Relaxed structures: I4/mmm MoSi2(110) on Cm InGa3N4(010) [wurtzite (11-20)]

7 cells of MoSi2(110) on 2 of InGa3N4(010), with [1-1-3] along [001]; the film is strained by +2.9% and −4.9% in the plane and +0.5% along its normal. The learned potential PET-MAD placed the film on the substrate, for up to three pairs of terminations. DFT then relaxed up to 6 Å on each side of the interface, with the rest of the substrate held and the rest of the film rigid, and the same atoms of each slab alone.

The interface (84 Ga, 28 In, 42 Mo, 112 N and 84 Si atoms), relaxed in r2SCAN+rVV10:
350
Lattice="-11.3533 0 0 5.6253 -10.6655 0 0 0 48" pbc="T T F"
N -4.735 -9.892 6.513
N 0.942 -9.892 6.513
N -2.833 -7.438 6.725
N 2.844 -7.438 6.725
In -2.963 -5.405 6.666
In 2.713 -5.405 6.666
N -4.858 -4.575 6.671
N 0.819 -4.575 6.671
N -8.608 -1.92 6.855
N -2.931 -1.92 6.855
Ga -8.768 -0.079 6.937
Ga -3.091 -0.079 6.937
Ga -4.546 -8.114 6.968
Ga 1.131 -8.114 6.968
Ga -4.57 -2.791 7.018
Ga 1.107 -2.791 7.018
In -0.098 -10.646 8.188
In 5.579 -10.646 8.188
N -7.481 -4.561 8.216
N -1.804 -4.561 8.216
N -2.078 -9.963 8.33
N 3.598 -9.963 8.33
Ga -1.911 -8.008 8.305
Ga 3.765 -8.008 8.305
N -5.712 -7.318 8.317
N -0.035 -7.318 8.317
Ga -5.705 -5.303 8.254
Ga -0.029 -5.303 8.254
Ga -7.577 -2.627 8.325
Ga -1.9 -2.627 8.325
N -5.715 -2.096 8.383
N -0.038 -2.096 8.383
N -4.71 -9.899 9.897
N 0.966 -9.899 9.897
In -8.523 -5.32 9.915
In -2.846 -5.32 9.915
N -4.871 -4.668 9.938
N 0.806 -4.668 9.938
Ga -2.936 -10.652 9.971
Ga 2.741 -10.652 9.971
Ga -4.758 -7.963 9.984
Ga 0.919 -7.963 9.984
N -2.857 -7.449 9.961
N 2.82 -7.449 9.961
Ga -4.751 -2.708 9.994
Ga 0.926 -2.708 9.994
N -8.554 -1.997 9.978
N -2.877 -1.997 9.978
N -2.056 -9.996 11.576
N 3.62 -9.996 11.576
Ga -1.948 -8.041 11.576
Ga 3.729 -8.041 11.576
N -5.742 -7.319 11.576
N -0.066 -7.319 11.576
Ga -5.731 -5.312 11.576
Ga -0.054 -5.312 11.576
N -7.491 -4.549 11.576
N -1.814 -4.549 11.576
Ga -7.589 -2.622 11.576
Ga -1.912 -2.622 11.576
N -5.685 -2.125 11.576
N -0.008 -2.125 11.576
In -11.351 0 11.576
In -5.675 0 11.576
Ga -2.918 -10.644 13.208
Ga 2.758 -10.644 13.208
N -4.678 -9.882 13.208
N 0.999 -9.882 13.208
Ga -4.776 -7.955 13.208
Ga 0.9 -7.955 13.208
N -2.872 -7.458 13.208
N 2.804 -7.458 13.208
In -8.539 -5.332 13.208
In -2.862 -5.332 13.208
N -4.869 -4.663 13.208
N 0.808 -4.663 13.208
Ga -4.761 -2.708 13.208
Ga 0.916 -2.708 13.208
N -8.555 -1.987 13.208
N -2.878 -1.987 13.208
N -2.056 -9.996 14.84
N 3.62 -9.996 14.84
Ga -1.948 -8.041 14.84
Ga 3.729 -8.041 14.84
N -5.742 -7.319 14.84
N -0.066 -7.319 14.84
Ga -5.731 -5.312 14.84
Ga -0.054 -5.312 14.84
N -7.491 -4.549 14.84
N -1.814 -4.549 14.84
Ga -7.589 -2.622 14.84
Ga -1.912 -2.622 14.84
N -5.685 -2.125 14.84
N -0.008 -2.125 14.84
In -11.351 0 14.84
In -5.675 0 14.84
Ga -2.918 -10.644 16.472
Ga 2.758 -10.644 16.472
N -4.678 -9.882 16.472
N 0.999 -9.882 16.472
Ga -4.776 -7.955 16.472
Ga 0.9 -7.955 16.472
N -2.872 -7.458 16.472
N 2.804 -7.458 16.472
In -8.539 -5.332 16.472
In -2.862 -5.332 16.472
N -4.869 -4.663 16.472
N 0.808 -4.663 16.472
Ga -4.761 -2.708 16.472
Ga 0.916 -2.708 16.472
N -8.555 -1.987 16.472
N -2.878 -1.987 16.472
N -2.056 -9.996 18.103
N 3.62 -9.996 18.103
Ga -1.948 -8.041 18.103
Ga 3.729 -8.041 18.103
N -5.742 -7.319 18.103
N -0.066 -7.319 18.103
Ga -5.731 -5.312 18.103
Ga -0.054 -5.312 18.103
N -7.491 -4.549 18.103
N -1.814 -4.549 18.103
Ga -7.589 -2.622 18.103
Ga -1.912 -2.622 18.103
N -5.685 -2.125 18.103
N -0.008 -2.125 18.103
In -11.351 0 18.103
In -5.675 0 18.103
Ga -2.918 -10.644 19.735
Ga 2.758 -10.644 19.735
N -4.678 -9.882 19.735
N 0.999 -9.882 19.735
Ga -4.776 -7.955 19.735
Ga 0.9 -7.955 19.735
N -2.872 -7.458 19.735
N 2.804 -7.458 19.735
In -8.539 -5.332 19.735
In -2.862 -5.332 19.735
N -4.869 -4.663 19.735
N 0.808 -4.663 19.735
Ga -4.761 -2.708 19.735
Ga 0.916 -2.708 19.735
N -8.555 -1.987 19.735
N -2.878 -1.987 19.735
N -2.056 -9.996 21.367
N 3.62 -9.996 21.367
Ga -1.948 -8.041 21.367
Ga 3.729 -8.041 21.367
N -5.742 -7.319 21.367
N -0.066 -7.319 21.367
Ga -5.731 -5.312 21.367
Ga -0.054 -5.312 21.367
N -7.491 -4.549 21.367
N -1.814 -4.549 21.367
Ga -7.589 -2.622 21.367
Ga -1.912 -2.622 21.367
N -5.685 -2.125 21.367
N -0.008 -2.125 21.367
In -11.351 0 21.367
In -5.675 0 21.367
Ga -2.918 -10.644 22.998
Ga 2.758 -10.644 22.998
N -4.678 -9.882 22.998
N 0.999 -9.882 22.998
Ga -4.776 -7.955 22.998
Ga 0.9 -7.955 22.998
N -2.872 -7.458 22.998
N 2.804 -7.458 22.998
In -8.539 -5.332 22.998
In -2.862 -5.332 22.998
N -4.869 -4.663 22.998
N 0.808 -4.663 22.998
Ga -4.761 -2.708 22.998
Ga 0.916 -2.708 22.998
N -8.555 -1.987 22.998
N -2.878 -1.987 22.998
N -2.042 -9.988 24.589
N 3.633 -10 24.613
Ga -1.947 -8.027 24.611
Ga 3.728 -8.048 24.6
N -5.755 -7.321 24.599
N -0.081 -7.317 24.589
Ga -5.74 -5.321 24.618
Ga -0.091 -5.317 24.617
Ga -7.571 -2.659 24.609
Ga -1.923 -2.656 24.617
N -0.025 -2.147 24.607
In -5.68 -0.013 24.616
In -0.002 -0.026 24.622
N -7.512 -4.587 24.693
N -1.874 -4.581 24.706
N -5.673 -2.139 24.659
N -4.64 -9.903 26.232
N 1.058 -9.865 26.189
Ga -4.75 -7.99 26.178
Ga 0.862 -7.929 26.226
N -2.906 -7.43 26.191
N 2.749 -7.446 26.198
N 0.778 -4.674 26.243
Ga 0.934 -2.727 26.226
N -8.544 -2.03 26.189
Ga -8.528 -0.037 26.167
Ga -2.826 -0.004 26.249
In 2.77 -5.345 26.349
N -4.939 -4.63 26.292
Ga -4.761 -2.677 26.32
N -2.874 -1.997 26.264
In -2.901 -5.316 26.435
N -1.995 -10.089 27.708
Ga 3.71 -8.119 27.711
N -5.832 -7.348 27.667
N 3.683 -9.995 27.8
N -0.167 -7.341 27.762
Ga -5.855 -5.372 27.789
Ga -0.109 -5.409 27.818
Ga -1.754 -2.616 27.784
N 0.113 -2.086 27.819
In -5.636 -10.656 27.89
In 0.125 -10.467 27.889
Ga -2.075 -8.033 27.869
Ga -7.766 -2.57 27.921
N -1.818 -4.504 28.046
N -5.698 -2.173 28.066
N -7.775 -4.573 28.181
Si -2.5 -10.457 29.406
Si -5.598 -7.479 29.491
Si -4.956 -3.057 29.531
Si 2.421 -4.65 29.64
Mo -9.723 -2.148 30.028
Mo 3.961 -9.819 30.074
Si 3.307 -7.128 30.132
Mo 0.738 -6.692 30.094
Si -4.765 -10.035 30.233
Mo -6.51 -5.046 30.195
Mo -2.473 -3.64 30.184
Si -0.869 -1.645 30.224
Si -3.303 -1.156 30.238
Si 1.513 -9.229 30.25
Mo -3.246 -8.062 30.277
Si -1.691 -6.113 30.27
Si -4.094 -5.624 30.277
Si 0.031 -4.126 30.252
Mo -5.735 -0.593 30.328
Si -0.908 -8.777 30.396
Si -7.343 -2.624 30.479
Si 5.186 -9.944 32.376
Si 2.8 -9.488 32.423
Mo -6.963 -7.436 32.428
Si 1.967 -6.898 32.371
Si -0.42 -6.421 32.434
Si -5.336 -5.376 32.444
Si -7.744 -4.892 32.432
Si -1.275 -3.864 32.441
Si -3.695 -3.382 32.417
Si 0.403 -1.842 32.408
Mo -3.735 -10.471 32.481
Mo 0.357 -8.946 32.495
Si -2.119 -8.431 32.494
Si -4.524 -7.908 32.452
Mo -2.877 -5.889 32.508
Mo 1.17 -4.386 32.455
Si -8.596 -2.324 32.457
Mo -2.055 -1.341 32.452
Si -4.508 -0.857 32.476
Si -6.93 -0.33 32.475
Mo -6.123 -2.874 32.551
Si -4.933 -10.23 34.685
Mo 3.985 -9.718 34.722
Si 1.556 -9.203 34.745
Si -0.864 -8.704 34.745
Mo -3.311 -8.192 34.739
Si -5.749 -7.682 34.736
Si 3.198 -7.186 34.673
Mo 0.76 -6.67 34.729
Si -1.677 -6.153 34.745
Si -4.098 -5.655 34.733
Mo -6.541 -5.16 34.733
Si 2.381 -4.641 34.738
Si -0.029 -4.138 34.694
Mo -2.471 -3.613 34.736
Si -7.327 -2.616 34.723
Mo -9.769 -2.101 34.728
Si -0.847 -1.585 34.727
Si -3.26 -1.092 34.731
Mo -5.702 -0.563 34.746
Si -4.907 -3.116 34.761
Si -8.142 -0.058 34.755
Mo -3.722 -10.481 37.005
Si 5.198 -9.97 37.006
Si 2.774 -9.463 37.006
Mo 0.34 -8.957 37.005
Si -2.093 -8.446 37.006
Si -4.517 -7.939 37.006
Mo -6.951 -7.433 37.005
Si 1.969 -6.922 37.006
Si -0.455 -6.416 37.006
Mo -2.889 -5.91 37.005
Si -5.322 -5.399 37.006
Si -7.746 -4.892 37.006
Mo 1.173 -4.386 37.005
Si -1.26 -3.875 37.006
Si -3.684 -3.368 37.006
Mo -6.118 -2.862 37.005
Si -8.551 -2.351 37.006
Si 0.378 -1.845 37.006
Mo -2.056 -1.339 37.005
Si -4.489 -0.828 37.006
Si -6.913 -0.321 37.006
Mo 3.986 -9.718 39.245
Mo -3.305 -8.194 39.245
Mo 0.757 -6.671 39.245
Mo -6.535 -5.147 39.245
Mo -2.473 -3.623 39.245
Mo -9.764 -2.1 39.245
Mo -5.702 -0.576 39.245
Si -4.931 -10.227 39.285
Si 1.55 -9.203 39.285
Si -0.869 -8.703 39.285
Si -5.742 -7.679 39.285
Si 3.193 -7.18 39.285
Si -1.68 -6.155 39.285
Si -4.098 -5.656 39.285
Si 2.382 -4.632 39.285
Si -0.036 -4.132 39.285
Si -4.909 -3.108 39.285
Si -7.327 -2.609 39.285
Si -0.847 -1.585 39.285
Si -3.265 -1.085 39.285
Si -8.138 -0.061 39.285
Mo -3.723 -10.474 41.455
Si 5.161 -9.941 41.543
Si 2.807 -9.483 41.545
Mo 0.339 -8.951 41.455
Si -2.131 -8.418 41.543
Si -4.484 -7.959 41.545
Mo -6.952 -7.427 41.455
Si 1.932 -6.894 41.543
Si -0.422 -6.436 41.545
Mo -2.89 -5.903 41.455
Si -5.36 -5.37 41.543
Si -7.713 -4.912 41.545
Mo 1.172 -4.38 41.455
Si -1.298 -3.847 41.543
Si -3.651 -3.388 41.545
Mo -6.119 -2.856 41.455
Si -8.589 -2.323 41.543
Si 0.411 -1.865 41.545
Mo -2.057 -1.332 41.455
Si -4.527 -0.8 41.543
Si -6.88 -0.341 41.545

The strained slab of I4/mmm MoSi2(110) alone (42 Mo and 84 Si atoms), relaxed in r2SCAN+rVV10:
126
Lattice="-11.3533 0 0 5.6253 -10.6655 0 0 0 25.6" pbc="T T F"
Si -4.932 -10.309 7.106
Si 1.48 -9.251 7.106
Si -0.87 -8.786 7.105
Si -5.811 -7.727 7.106
Si 3.192 -7.262 7.105
Si -1.749 -6.204 7.106
Si -4.099 -5.738 7.106
Si 2.313 -4.68 7.106
Si -0.037 -4.214 7.105
Si -4.979 -3.156 7.106
Si -7.328 -2.691 7.106
Si -0.916 -1.633 7.106
Si -3.266 -1.167 7.106
Si -8.207 -0.109 7.106
Mo 3.951 -9.78 7.185
Mo -3.341 -8.257 7.185
Mo 0.721 -6.733 7.185
Mo -6.57 -5.209 7.185
Mo -2.508 -3.686 7.185
Mo -9.799 -2.162 7.185
Mo -5.737 -0.639 7.185
Mo -3.757 -10.542 9.406
Si 5.152 -10.026 9.363
Si 2.75 -9.534 9.363
Mo 0.306 -9.019 9.406
Si -2.139 -8.502 9.363
Si -4.541 -8.011 9.363
Mo -6.986 -7.495 9.406
Si 1.923 -6.979 9.363
Si -0.479 -6.487 9.363
Mo -2.924 -5.972 9.406
Si -5.368 -5.455 9.363
Si -7.77 -4.963 9.363
Mo 1.138 -4.448 9.406
Si -1.306 -3.932 9.363
Si -3.708 -3.44 9.363
Mo -6.153 -2.924 9.406
Si -8.597 -2.408 9.363
Si 0.354 -1.916 9.363
Mo -2.091 -1.401 9.406
Si -4.535 -0.884 9.363
Si -6.937 -0.392 9.363
Si -4.965 -10.293 11.659
Mo 3.952 -9.781 11.659
Si 1.515 -9.268 11.658
Si -0.903 -8.769 11.659
Mo -3.339 -8.257 11.659
Si -5.776 -7.744 11.658
Si 3.159 -7.246 11.659
Mo 0.723 -6.733 11.659
Si -1.714 -6.221 11.658
Si -4.132 -5.722 11.659
Mo -6.568 -5.21 11.659
Si 2.348 -4.697 11.658
Si -0.07 -4.199 11.659
Mo -2.506 -3.686 11.659
Si -4.943 -3.173 11.658
Si -7.361 -2.675 11.659
Mo -9.797 -2.162 11.659
Si -0.881 -1.65 11.658
Si -3.299 -1.151 11.659
Mo -5.735 -0.639 11.659
Si -8.172 -0.126 11.658
Mo -3.755 -10.544 13.929
Si 5.165 -10.033 13.929
Si 2.741 -9.526 13.93
Mo 0.307 -9.02 13.929
Si -2.126 -8.509 13.929
Si -4.551 -8.002 13.93
Mo -6.984 -7.497 13.929
Si 1.936 -6.986 13.929
Si -0.489 -6.479 13.93
Mo -2.922 -5.973 13.929
Si -5.355 -5.462 13.929
Si -7.78 -4.955 13.93
Mo 1.14 -4.449 13.929
Si -1.293 -3.938 13.929
Si -3.718 -3.432 13.93
Mo -6.152 -2.926 13.929
Si -8.584 -2.415 13.929
Si 0.344 -1.908 13.93
Mo -2.089 -1.402 13.929
Si -4.522 -0.891 13.929
Si -6.947 -0.384 13.93
Si -4.965 -10.29 16.208
Mo 3.952 -9.781 16.168
Si 1.516 -9.266 16.209
Si -0.902 -8.766 16.208
Mo -3.339 -8.258 16.168
Si -5.775 -7.742 16.209
Si 3.16 -7.243 16.208
Mo 0.723 -6.734 16.168
Si -1.713 -6.219 16.209
Si -4.132 -5.719 16.208
Mo -6.568 -5.21 16.168
Si 2.349 -4.695 16.209
Si -0.069 -4.196 16.208
Mo -2.506 -3.687 16.168
Si -4.942 -3.171 16.209
Si -7.361 -2.672 16.208
Mo -9.797 -2.163 16.168
Si -0.88 -1.648 16.209
Si -3.299 -1.148 16.208
Mo -5.735 -0.639 16.168
Si -8.171 -0.124 16.209
Mo -3.756 -10.537 18.378
Mo 0.306 -9.014 18.378
Mo -6.985 -7.49 18.378
Mo -2.923 -5.966 18.378
Mo 1.139 -4.443 18.378
Mo -6.152 -2.919 18.378
Mo -2.09 -1.396 18.378
Si 5.127 -10.005 18.467
Si 2.774 -9.546 18.468
Si -2.164 -8.481 18.467
Si -4.518 -8.022 18.468
Si 1.898 -6.957 18.467
Si -0.455 -6.499 18.468
Si -5.393 -5.434 18.467
Si -7.747 -4.975 18.468
Si -1.331 -3.91 18.467
Si -3.685 -3.452 18.468
Si -8.622 -2.386 18.467
Si 0.378 -1.928 18.468
Si -4.56 -0.863 18.467
Si -6.914 -0.404 18.468
